Relaxed surfaces of NiCu2 (P-3m1)

Miller indices refer to the conventional cell with roughly a = 2.5 Å, c = 6.2 Å. A slab's termination, or an adsorbate's site, needn't be the most stable one. Unless it was free, the lattice is the bulk crystal's, which may come from another functional.

A (0001) slab (4 Cu and 2 Ni atoms), relaxed in r2SCAN+rVV10:
6
Lattice="2.4853 0 0 -1.2426 2.1523 0 0 0 24.3087" pbc="T T F"
Cu 1.243 0.717 7.077
Ni 0 0 9.093
Cu 0 1.435 11.12
Cu 1.243 0.717 13.189
Ni 0 0 15.217
Cu 0 1.435 17.231

A (01-11) slab (24 Cu and 12 Ni atoms), relaxed in r2SCAN+rVV10:
36
Lattice="2.4853 0 0 0 12.9719 0 0 0 24.3013" pbc="T T F"
Cu 0 2.88 7.042
Cu 1.243 9.366 7.042
Cu 1.243 5.074 7.051
Cu 0 11.56 7.051
Ni 1.243 0.755 7.159
Ni 0 7.24 7.159
Ni 0 1.424 9.123
Cu 1.243 3.567 9.083
Cu 0 5.748 9.107
Ni 1.243 7.91 9.123
Cu 0 10.053 9.083
Cu 1.243 12.234 9.107
Ni 1.243 2.143 11.139
Cu 0 4.282 11.128
Cu 1.243 6.478 11.14
Ni 0 8.629 11.139
Cu 1.243 10.768 11.128
Cu 0 12.964 11.14
Cu 1.243 0.717 13.174
Ni 0 2.857 13.162
Cu 1.243 5.007 13.162
Cu 0 7.203 13.174
Ni 1.243 9.343 13.162
Cu 0 11.493 13.162
Cu 0 1.433 15.218
Ni 1.243 3.575 15.179
Cu 0 5.738 15.194
Cu 1.243 7.919 15.218
Ni 0 10.061 15.179
Cu 1.243 12.224 15.194
Ni 0 4.245 17.143
Ni 1.243 10.731 17.143
Cu 1.243 2.12 17.259
Cu 1.243 6.412 17.251
Cu 0 8.606 17.259
Cu 0 12.898 17.251

A (10-10) slab (20 Cu and 10 Ni atoms), relaxed in r2SCAN+rVV10:
30
Lattice="2.4853 0 0 0 12.2368 0 0 0 24.1842" pbc="T T F"
Cu 0 4.167 7.149
Cu 0 10.286 7.149
Ni 1.243 0.015 7.888
Ni 1.243 6.133 7.888
Cu 0 2.037 8.399
Cu 0 8.155 8.399
Cu 1.243 4.059 9.242
Cu 1.243 10.177 9.242
Ni 0 6.111 9.956
Ni 0 12.229 9.956
Cu 1.243 2.018 10.62
Cu 1.243 8.137 10.62
Cu 0 4.087 11.396
Cu 0 10.206 11.396
Ni 1.243 0 12.092
Ni 1.243 6.118 12.092
Cu 0 2.031 12.788
Cu 0 8.149 12.788
Cu 1.243 4.1 13.565
Cu 1.243 10.219 13.565
Ni 0 0.008 14.228
Ni 0 6.126 14.228
Cu 1.243 2.06 14.942
Cu 1.243 8.178 14.942
Cu 0 4.082 15.785
Cu 0 10.2 15.785
Ni 1.243 6.104 16.296
Ni 1.243 12.222 16.296
Cu 0 1.951 17.036
Cu 0 8.07 17.036

A (01-12) slab (24 Cu and 12 Ni atoms), relaxed in r2SCAN+rVV10:
36
Lattice="2.4853 0 0 0 14.962 0 0 0 24.0986" pbc="T T F"
Cu 1.243 4.514 7.127
Cu 1.243 11.995 7.127
Ni 0 2.515 7.735
Ni 0 9.996 7.735
Cu 1.243 0.415 8.181
Cu 1.243 7.896 8.181
Cu 0 5.822 8.777
Cu 0 13.303 8.777
Ni 1.243 3.735 9.44
Ni 1.243 11.216 9.44
Cu 0 1.625 10.002
Cu 0 9.106 10.002
Cu 1.243 7.009 10.573
Cu 1.243 14.49 10.573
Ni 0 4.963 11.173
Ni 0 12.444 11.173
Cu 1.243 2.892 11.753
Cu 1.243 10.373 11.753
Cu 0 0.773 12.346
Cu 0 8.254 12.346
Ni 1.243 6.183 12.925
Ni 1.243 13.664 12.925
Cu 0 4.137 13.526
Cu 0 11.618 13.526
Cu 1.243 2.04 14.097
Cu 1.243 9.521 14.097
Ni 0 7.411 14.659
Ni 0 14.892 14.659
Cu 1.243 5.325 15.322
Cu 1.243 12.806 15.322
Cu 0 3.25 15.918
Cu 0 10.731 15.918
Ni 1.243 1.15 16.364
Ni 1.243 8.631 16.364
Cu 0 6.632 16.972
Cu 0 14.113 16.972
